Relaxed structures from a DFT study of octafluorocyclobutane adsorbed on bare β-Ga2O3(010)

They can include metastable forms and reference structures, such as a clean host or a free molecule. Learned potentials proposed many of the starting structures, and made any amorphous part.

A slab (C4F8Ga48O72), relaxed in r2SCAN+rVV10 with the first 40 atoms held:
132
Lattice="11.595 0 0 -2.9132 11.8541 0 0 0 29" pbc="T T F"
O 1.456 0.069 5.014
O 7.253 0.069 5.014
O 1.499 3.641 5.036
O 7.296 3.641 5.036
O 4.134 3.983 5
O 9.931 3.983 5
O -1.263 7.878 5.001
O 4.535 7.878 5.001
O 1.372 8.219 5.035
O 7.17 8.219 5.035
O 1.415 11.791 5.014
O 7.213 11.791 5.014
Ga 1.415 1.8 5.404
Ga 7.213 1.8 5.404
Ga -0.049 4.481 5.366
Ga 5.748 4.481 5.366
Ga 2.92 7.38 5.366
Ga 8.718 7.38 5.366
Ga 1.456 10.06 5.404
Ga 7.253 10.06 5.404
Ga 4.34 0.983 6.488
Ga 10.137 0.983 6.488
Ga 3.006 4.064 6.47
Ga 8.803 4.064 6.47
Ga -0.135 7.796 6.471
Ga 5.663 7.796 6.471
Ga -1.469 10.877 6.488
Ga 4.329 10.877 6.488
O 0.099 5.854 6.574
O 5.896 5.854 6.574
O 2.772 6.006 6.574
O 8.57 6.006 6.574
O 0.068 2.008 6.723
O 5.866 2.008 6.723
O 2.818 2.07 6.684
O 8.616 2.07 6.684
O 0.053 9.79 6.684
O 5.85 9.79 6.684
O 2.803 9.852 6.723
O 8.6 9.852 6.723
O 1.494 -0.001 8.09
O 4.291 0.007 8.093
O 7.291 -0.001 8.092
O 10.088 0.006 8.09
O 1.558 3.876 8.129
O 7.358 3.879 8.125
O 4.183 4.071 8.057
O 9.981 4.069 8.06
O -1.313 7.791 8.06
O 4.485 7.789 8.058
O 1.31 7.982 8.125
O 7.11 7.984 8.129
Ga 1.327 1.906 8.247
Ga 7.124 1.907 8.242
Ga 0.005 4.919 8.194
Ga 5.803 4.919 8.194
Ga 2.865 6.942 8.193
Ga 8.663 6.94 8.194
Ga 1.544 9.954 8.243
Ga 7.342 9.954 8.246
Ga 3 4.026 9.549
Ga 5.667 7.835 9.55
Ga 4.323 1.009 9.612
Ga 10.118 1.011 9.604
Ga 8.797 4.026 9.553
Ga -0.13 7.833 9.553
Ga -1.45 10.85 9.604
Ga 4.345 10.85 9.609
O 0.146 1.854 9.742
O 5.939 1.866 9.732
O 2.769 2.052 9.674
O 8.564 2.053 9.671
O 0.03 5.926 9.708
O 2.827 5.933 9.704
O 5.84 5.928 9.704
O 8.637 5.934 9.707
O 0.104 9.806 9.673
O 5.899 9.808 9.673
O 2.729 9.994 9.735
O 8.523 10.004 9.742
O 1.506 3.861 11.112
O 4.256 3.94 11.064
O 7.314 3.872 11.103
O 10.059 3.918 11.077
O -1.392 7.94 11.077
O 4.41 7.926 11.066
O 1.353 7.988 11.105
O 7.161 7.999 11.113
O 4.244 0.073 11.234
O 10.015 0.08 11.226
O -1.347 11.777 11.228
O 4.423 11.788 11.231
Ga 1.326 1.868 11.334
Ga 7.109 1.882 11.32
Ga -0.013 4.946 11.308
Ga 5.786 4.95 11.307
Ga 2.882 6.91 11.306
Ga 8.679 6.91 11.308
Ga 1.554 9.979 11.321
Ga 7.344 9.992 11.332
Ga 10.17 1.461 12.425
Ga 2.915 4.136 12.386
Ga 8.71 4.136 12.392
Ga -0.044 7.718 12.39
Ga 5.752 7.725 12.386
Ga -1.502 10.395 12.425
Ga 4.297 10.42 12.442
Ga 4.372 1.44 12.453
O 0.193 1.938 12.802
O 5.974 2.017 12.772
O 2.828 2.301 12.761
O 8.624 2.299 12.773
O 2.868 5.866 12.783
O 8.672 5.866 12.784
O -0.005 5.989 12.785
O 5.798 5.995 12.783
O 0.041 9.552 12.777
O 5.838 9.561 12.763
O 2.691 9.85 12.778
O 8.475 9.919 12.802
F 1.287 11.828 14.272
F 4.111 11.714 14.427
C 3.42 11.128 15.444
C 1.864 11.384 15.415
F 3.794 9.868 15.569
F 1.196 10.326 15.854
F 4.908 1.864 15.972
C 4.952 0.641 16.509
C 6.426 0.155 16.746
F 7.361 1.098 16.737
F 4.133 0.557 17.552
F 3.621 11.25 17.841

A slab (C4F8Ga48O72), relaxed in r2SCAN+rVV10 with the first 40 atoms held:
132
Lattice="11.595 0 0 -2.9132 11.8541 0 0 0 29" pbc="T T F"
O 1.456 0.069 5.014
O 7.253 0.069 5.014
O 1.499 3.641 5.036
O 7.296 3.641 5.036
O 4.134 3.983 5
O 9.931 3.983 5
O -1.263 7.878 5.001
O 4.535 7.878 5.001
O 1.372 8.219 5.035
O 7.17 8.219 5.035
O 1.415 11.791 5.014
O 7.213 11.791 5.014
Ga 1.415 1.8 5.404
Ga 7.213 1.8 5.404
Ga -0.049 4.481 5.366
Ga 5.748 4.481 5.366
Ga 2.92 7.38 5.366
Ga 8.718 7.38 5.366
Ga 1.456 10.06 5.404
Ga 7.253 10.06 5.404
Ga 4.34 0.983 6.488
Ga 10.137 0.983 6.488
Ga 3.006 4.064 6.47
Ga 8.803 4.064 6.47
Ga -0.135 7.796 6.471
Ga 5.663 7.796 6.471
Ga -1.469 10.877 6.488
Ga 4.329 10.877 6.488
O 0.099 5.854 6.574
O 5.896 5.854 6.574
O 2.772 6.006 6.574
O 8.57 6.006 6.574
O 0.068 2.008 6.723
O 5.866 2.008 6.723
O 2.818 2.07 6.684
O 8.616 2.07 6.684
O 0.053 9.79 6.684
O 5.85 9.79 6.684
O 2.803 9.852 6.723
O 8.6 9.852 6.723
O 4.291 0.009 8.095
O 7.292 0.001 8.088
O 10.088 0.004 8.088
O 1.56 3.877 8.128
O 7.356 3.877 8.127
O 4.183 4.072 8.059
O 9.981 4.069 8.059
O -1.313 7.79 8.059
O 4.485 7.79 8.059
O 1.31 7.983 8.127
O 7.109 7.981 8.126
O -1.42 11.852 8.093
Ga 1.328 1.905 8.245
Ga 7.122 1.907 8.245
Ga 0.006 4.918 8.194
Ga 5.803 4.92 8.194
Ga 2.865 6.941 8.194
Ga 8.663 6.939 8.194
Ga 1.543 9.955 8.244
Ga 7.342 9.952 8.244
Ga 4.32 1.009 9.616
Ga 10.12 1.01 9.601
Ga 3 4.028 9.551
Ga 8.798 4.023 9.552
Ga -0.129 7.833 9.552
Ga 5.668 7.835 9.551
Ga -1.451 10.848 9.611
Ga 4.347 10.85 9.601
O 0.142 1.863 9.737
O 5.941 1.858 9.738
O 2.767 2.054 9.675
O 8.565 2.052 9.671
O 0.036 5.925 9.706
O 2.833 5.936 9.708
O 5.835 5.928 9.706
O 8.632 5.931 9.706
O 0.105 9.808 9.676
O 5.9 9.806 9.671
O 2.728 9.998 9.736
O 8.525 9.999 9.736
O 1.509 3.867 11.113
O 4.258 3.933 11.067
O 7.308 3.864 11.108
O 10.058 3.923 11.077
O -1.388 7.929 11.068
O 4.41 7.935 11.075
O 1.355 7.994 11.11
O 7.159 7.993 11.108
O 4.232 0.073 11.239
O 10.026 0.079 11.224
O -1.356 11.789 11.226
O 4.435 11.776 11.227
Ga 1.323 1.877 11.325
Ga 7.11 1.87 11.328
Ga 5.786 4.948 11.306
Ga -0.013 4.952 11.31
Ga 2.881 6.914 11.31
Ga 8.681 6.91 11.306
Ga 1.548 9.984 11.324
Ga 7.358 9.986 11.327
Ga 10.17 1.466 12.414
Ga 2.917 4.138 12.388
Ga 8.707 4.137 12.39
Ga -0.051 7.729 12.39
Ga 5.76 7.719 12.39
Ga 4.298 10.381 12.409
Ga 4.37 1.435 12.464
Ga -1.501 10.442 12.462
O 0.188 1.96 12.793
O 5.984 1.969 12.79
O 2.829 2.304 12.769
O 8.624 2.299 12.768
O 2.872 5.867 12.784
O 8.668 5.867 12.783
O -0.003 5.999 12.785
O 5.797 5.99 12.784
O 0.037 9.56 12.784
O 5.845 9.556 12.771
O 2.691 9.861 12.78
O 8.483 9.896 12.788
F -1.24 11.79 14.325
F 4.331 0.009 14.383
C -0.715 11.317 15.496
C 0.831 11.559 15.561
F -1.14 10.087 15.716
F 3.643 2.098 15.859
F 1.486 10.564 16.142
F 1.094 1.457 16.419
C 3.502 0.938 16.507
C 1.993 0.511 16.649
F 4.209 0.939 17.631
F -1.16 11.758 17.817

A slab (C4F8Ga48O72), relaxed in r2SCAN+rVV10 with the first 40 atoms held:
132
Lattice="11.595 0 0 -2.9132 11.8541 0 0 0 29" pbc="T T F"
O 1.456 0.069 5.014
O 7.253 0.069 5.014
O 1.499 3.641 5.036
O 7.296 3.641 5.036
O 4.134 3.983 5
O 9.931 3.983 5
O -1.263 7.878 5.001
O 4.535 7.878 5.001
O 1.372 8.219 5.035
O 7.17 8.219 5.035
O 1.415 11.791 5.014
O 7.213 11.791 5.014
Ga 1.415 1.8 5.404
Ga 7.213 1.8 5.404
Ga -0.049 4.481 5.366
Ga 5.748 4.481 5.366
Ga 2.92 7.38 5.366
Ga 8.718 7.38 5.366
Ga 1.456 10.06 5.404
Ga 7.253 10.06 5.404
Ga 4.34 0.983 6.488
Ga 10.137 0.983 6.488
Ga 3.006 4.064 6.47
Ga 8.803 4.064 6.47
Ga -0.135 7.796 6.471
Ga 5.663 7.796 6.471
Ga -1.469 10.877 6.488
Ga 4.329 10.877 6.488
O 0.099 5.854 6.574
O 5.896 5.854 6.574
O 2.772 6.006 6.574
O 8.57 6.006 6.574
O 0.068 2.008 6.723
O 5.866 2.008 6.723
O 2.818 2.07 6.684
O 8.616 2.07 6.684
O 0.053 9.79 6.684
O 5.85 9.79 6.684
O 2.803 9.852 6.723
O 8.6 9.852 6.723
O 4.291 0.009 8.093
O 7.291 0.001 8.089
O 10.087 0.004 8.088
O 1.56 3.877 8.127
O 7.356 3.879 8.127
O 4.184 4.071 8.059
O 9.981 4.07 8.059
O -1.313 7.788 8.059
O 4.484 7.79 8.06
O 1.31 7.983 8.128
O 7.109 7.982 8.128
O -1.42 11.851 8.095
Ga 1.328 1.905 8.244
Ga 7.123 1.908 8.245
Ga 0.006 4.919 8.194
Ga 5.803 4.921 8.195
Ga 2.864 6.942 8.194
Ga 8.662 6.939 8.194
Ga 1.543 9.955 8.246
Ga 7.343 9.952 8.245
Ga 4.321 1.013 9.611
Ga 10.118 1.011 9.599
Ga 3 4.028 9.552
Ga 8.798 4.024 9.552
Ga -0.131 7.832 9.552
Ga 5.666 7.837 9.553
Ga -1.449 10.849 9.616
Ga 4.346 10.85 9.602
O 0.141 1.863 9.734
O 5.94 1.862 9.736
O 2.765 2.054 9.675
O 8.566 2.054 9.67
O 0.038 5.924 9.708
O 2.832 5.936 9.707
O 5.833 5.93 9.707
O 8.629 5.931 9.706
O 0.103 9.806 9.675
O 5.9 9.807 9.671
O 2.728 9.996 9.738
O 8.525 10.002 9.738
O 1.512 3.865 11.114
O 4.258 3.932 11.068
O 7.306 3.866 11.11
O 10.057 3.924 11.077
O -1.389 7.926 11.066
O 4.406 7.936 11.078
O 1.36 7.996 11.118
O 7.157 7.997 11.111
O 4.226 0.071 11.224
O 10.027 0.082 11.223
O -1.358 11.79 11.236
O 4.439 11.782 11.223
Ga 1.321 1.877 11.32
Ga 7.106 1.873 11.328
Ga -0.011 4.949 11.312
Ga 5.784 4.95 11.308
Ga 2.881 6.908 11.312
Ga 8.678 6.91 11.306
Ga 1.546 9.985 11.327
Ga 7.355 9.99 11.328
Ga 10.168 1.472 12.41
Ga 2.922 4.129 12.391
Ga 8.706 4.139 12.391
Ga -0.052 7.726 12.39
Ga 5.757 7.724 12.391
Ga 4.293 10.397 12.417
Ga 4.372 1.411 12.466
Ga -1.502 10.438 12.469
O 0.185 1.973 12.784
O 5.983 1.96 12.791
O 2.834 2.298 12.785
O 8.623 2.303 12.771
O 2.872 5.859 12.786
O 8.667 5.868 12.784
O -0.003 5.997 12.785
O 5.796 5.995 12.784
O 0.034 9.56 12.772
O 5.838 9.562 12.768
O 2.678 9.91 12.797
O 8.479 9.902 12.792
F 3.991 0.098 14.309
F -1.565 11.749 14.586
C 3.481 0.643 15.449
C 1.916 0.701 15.522
F 1.363 1.893 15.512
F 4.064 1.811 15.687
F 0.789 10.252 16.299
C 0.584 11.516 16.675
C -0.939 11.824 16.915
F -1.731 10.766 17.048
F 4.322 0 17.661
F 1.789 0.827 17.925
